Relaxed structures from a DFT study of one Ga atom on free-standing pristine graphene

They can include metastable forms and reference structures, such as a clean host or a free molecule. Learned potentials proposed many of the starting structures, and made any amorphous part.

A slab (C72Ga), relaxed in r2SCAN+rVV10:
73
Lattice="14.7285 0 0 -7.3642 12.7552 0 0 0 14" pbc="T T F"
C 1.235 0.734 5.947
C 3.686 0.73 5.948
C 6.138 0.728 5.933
C 8.589 0.728 5.922
C 11.041 0.729 5.927
C 13.492 0.734 5.937
C 4.911 1.438 5.946
C 7.363 1.438 5.928
C 9.815 1.438 5.925
C 12.263 1.443 5.94
C 4.91 2.855 5.95
C 7.363 2.854 5.929
C 9.817 2.855 5.927
C 12.27 2.858 5.945
C 6.136 3.564 5.937
C 8.59 3.564 5.923
C 11.043 3.565 5.933
C -1.229 4.983 5.949
C 6.136 4.98 5.928
C 8.591 4.98 5.916
C 11.045 4.982 5.926
C -2.457 5.69 5.933
C 4.909 5.689 5.933
C 7.363 5.688 5.914
C 9.817 5.689 5.914
C -2.455 7.106 5.922
C -0.001 7.107 5.937
C 2.454 7.106 5.936
C 4.907 7.105 5.92
C 7.363 7.105 5.905
C 9.819 7.105 5.906
C -3.683 7.814 5.91
C -1.229 7.815 5.925
C 1.226 7.815 5.931
C 3.681 7.813 5.922
C 6.135 7.812 5.907
C 8.591 7.812 5.901
C -3.681 9.23 5.91
C -1.228 9.232 5.918
C 1.226 9.232 5.92
C 3.679 9.23 5.913
C 6.134 9.227 5.904
C 8.592 9.227 5.903
C -4.908 9.937 5.911
C -2.455 9.94 5.916
C -0.001 9.941 5.918
C 2.452 9.94 5.914
C 4.905 9.937 5.908
C 7.363 9.93 5.906
C 7.363 11.348 5.915
C -4.901 11.353 5.926
C -2.453 11.357 5.924
C -0.001 11.358 5.918
C 2.451 11.357 5.914
C 4.899 11.352 5.915
C -6.13 12.062 5.928
C -3.679 12.066 5.933
C -1.227 12.067 5.925
C 1.225 12.067 5.917
C 3.676 12.066 5.918
C 6.127 12.062 5.92
C -0.001 1.448 5.95
C 2.463 1.443 5.959
C -0.001 2.865 5.963
C 2.457 2.858 5.965
C -1.23 3.568 5.955
C 1.228 3.568 5.966
C 3.683 3.565 5.959
C 1.227 4.983 5.961
C 3.682 4.982 5.951
C -0.001 5.691 5.952
C 2.455 5.69 5.952
Ga 7.347 12.735 8.099

A slab (C72Ga), relaxed in r2SCAN+rVV10:
73
Lattice="14.7285 0 0 -7.3642 12.7552 0 0 0 14" pbc="T T F"
C 1.218 0.684 5.923
C 3.682 0.689 5.936
C 6.13 0.693 5.934
C 8.582 0.694 5.924
C 11.034 0.693 5.919
C 13.482 0.689 5.921
C -0.018 1.398 5.923
C 2.453 1.398 5.931
C 4.904 1.402 5.937
C 7.356 1.403 5.93
C 9.808 1.403 5.922
C 12.259 1.402 5.922
C -0.018 2.825 5.928
C 2.454 2.825 5.933
C 4.905 2.821 5.937
C 7.356 2.82 5.929
C 9.808 2.82 5.924
C 12.26 2.821 5.926
C -1.246 3.534 5.931
C 1.218 3.539 5.931
C 3.682 3.534 5.937
C 6.13 3.53 5.931
C 8.582 3.529 5.924
C 11.034 3.53 5.924
C -1.24 4.95 5.929
C 6.129 4.947 5.924
C 8.582 4.946 5.919
C 11.036 4.947 5.922
C 1.218 4.957 5.933
C 3.676 4.95 5.931
C -2.467 5.657 5.924
C -0.011 5.659 5.93
C 2.447 5.659 5.929
C 4.902 5.657 5.923
C 7.355 5.655 5.917
C 9.809 5.655 5.917
C -2.465 7.073 5.92
C -0.01 7.075 5.925
C 2.446 7.075 5.922
C 4.9 7.073 5.914
C 7.355 7.072 5.91
C 9.81 7.072 5.913
C -3.692 7.78 5.916
C -1.238 7.782 5.922
C 1.218 7.782 5.921
C 3.674 7.782 5.914
C 6.127 7.78 5.908
C 8.582 7.78 5.909
C -3.69 9.196 5.917
C -1.236 9.198 5.921
C 1.218 9.198 5.917
C 3.672 9.198 5.91
C 6.126 9.196 5.906
C 8.582 9.196 5.909
C -4.919 9.904 5.915
C -2.464 9.905 5.921
C -0.01 9.906 5.92
C 2.445 9.906 5.913
C 4.899 9.905 5.907
C 7.354 9.904 5.908
C -4.917 11.319 5.921
C -2.462 11.322 5.927
C -0.009 11.323 5.923
C 2.445 11.323 5.915
C 4.898 11.322 5.91
C 7.353 11.319 5.912
C -6.147 12.021 5.921
C -3.689 12.029 5.929
C -1.236 12.032 5.929
C 1.218 12.032 5.921
C 3.671 12.031 5.914
C 6.124 12.028 5.913
Ga 1.212 2.104 8.094
